Relaxed structures from a DFT study of these cases:
- perovskite BaTiO3 with 1 Ti vacancy and 2 O vacancies in 8 formula units; lowest arrangement found, stress-free
- rock-salt BaO; stress-free

They can include metastable forms, forms that only their symmetry keeps from distorting, and reference structures, such as a clean host or a free molecule. Many lattices were held, and may come from another functional. Learned potentials proposed many of the starting structures, and made any amorphous part.

A crystal, started in the perovskite structure (Ba8Ti7O22), relaxed in PBEsol with the lattice free:
{"group": "Cm", "cell": {"a": 11.196, "b": 11.257, "c": 8.093, "beta": 90.12}, "sites": [["Ba", "2a", 0.0088, 0.5, 0.4926], ["Ba", "2a", 0.0094, 0.5, 0.9726], ["Ba", "2a", 0.4988, 0.5, 0.9878], ["Ba", "2a", 0.4996, 0.5, 0.4817], ["Ba", "4b", 0.2605, 0.2541, 0.4886], ["Ba", "4b", 0.2615, 0.2545, 0.979], ["O", "2a", 0.245, 0.5, 0.96], ["O", "2a", 0.2452, 0.5, 0.5037], ["O", "2a", 0.2596, 0, 0.9706], ["O", "2a", 0.2611, 0, 0.4688], ["O", "4b", 0.0166, 0.2524, 0.9821], ["O", "4b", 0.0179, 0.254, 0.4684], ["O", "4b", 0.1315, 0.3676, 0.731], ["O", "4b", 0.1354, 0.1229, 0.7268], ["O", "4b", 0.144, 0.1302, 0.2257], ["O", "4b", 0.3851, 0.3656, 0.232], ["O", "4b", 0.3861, 0.1275, 0.7286], ["O", "4b", 0.3881, 0.3742, 0.7313], ["O", "4b", 0.3997, 0.1198, 0.2253], ["Ti", "2a", 0.2508, 0, 0.7447], ["Ti", "2a", 0.2589, 0, 0.2428], ["Ti", "2a", 0.2649, 0.5, 0.7313], ["Ti", "4b", 0.0118, 0.2541, 0.7406], ["Ti", "4b", 0.4957, 0.2607, 0.2358]]}

A crystal, started in the perovskite structure (Ba8Ti7O22), relaxed in r2SCAN+rVV10 with the lattice free:
{"group": "Cm", "cell": {"a": 11.243, "b": 11.302, "c": 8.122, "beta": 90.12}, "sites": [["Ba", "2a", 0.0094, 0.5, 0.4916], ["Ba", "2a", 0.0099, 0.5, 0.9738], ["Ba", "2a", 0.4991, 0.5, 0.9877], ["Ba", "2a", 0.5, 0.5, 0.4813], ["Ba", "4b", 0.2604, 0.2542, 0.4879], ["Ba", "4b", 0.2612, 0.2546, 0.9795], ["O", "2a", 0.2459, 0.5, 0.9592], ["O", "2a", 0.246, 0.5, 0.5045], ["O", "2a", 0.2598, 0, 0.9703], ["O", "2a", 0.2611, 0, 0.4678], ["O", "4b", 0.0162, 0.2523, 0.9819], ["O", "4b", 0.0177, 0.2539, 0.4677], ["O", "4b", 0.1309, 0.3671, 0.731], ["O", "4b", 0.1358, 0.1225, 0.7273], ["O", "4b", 0.1436, 0.1296, 0.2259], ["O", "4b", 0.3856, 0.3655, 0.2321], ["O", "4b", 0.3866, 0.1279, 0.7289], ["O", "4b", 0.388, 0.3743, 0.7312], ["O", "4b", 0.3992, 0.1203, 0.2255], ["Ti", "2a", 0.2502, 0, 0.7454], ["Ti", "2a", 0.2586, 0, 0.2431], ["Ti", "2a", 0.2658, 0.5, 0.7312], ["Ti", "4b", 0.0114, 0.2548, 0.741], ["Ti", "4b", 0.4954, 0.2609, 0.2359]]}

A crystal, started in the perovskite structure (Ba8Ti7O22), relaxed in LDA with the lattice free:
{"group": "Cm", "cell": {"a": 11.104, "b": 11.16, "c": 7.969, "beta": 90.03}, "sites": [["Ba", "2a", 0.0092, 0.5, 0.4911], ["Ba", "2a", 0.0093, 0.5, 0.9728], ["Ba", "2a", 0.4993, 0.5, 0.9861], ["Ba", "2a", 0.4998, 0.5, 0.48], ["Ba", "4b", 0.261, 0.2543, 0.4865], ["Ba", "4b", 0.2613, 0.2545, 0.9785], ["O", "2a", 0.2455, 0.5, 0.9624], ["O", "2a", 0.2459, 0.5, 0.5008], ["O", "2a", 0.2595, 0, 0.9739], ["O", "2a", 0.2605, 0, 0.4724], ["O", "4b", 0.0167, 0.2533, 0.9847], ["O", "4b", 0.0172, 0.254, 0.4727], ["O", "4b", 0.1319, 0.3687, 0.7311], ["O", "4b", 0.135, 0.1233, 0.7279], ["O", "4b", 0.1432, 0.1307, 0.228], ["O", "4b", 0.3855, 0.1268, 0.7289], ["O", "4b", 0.3856, 0.3662, 0.2315], ["O", "4b", 0.388, 0.3738, 0.7313], ["O", "4b", 0.3983, 0.1198, 0.2281], ["Ti", "2a", 0.2525, 0, 0.7422], ["Ti", "2a", 0.26, 0, 0.2413], ["Ti", "2a", 0.2634, 0.5, 0.7313], ["Ti", "4b", 0.0121, 0.2532, 0.7344], ["Ti", "4b", 0.4966, 0.261, 0.2328]]}
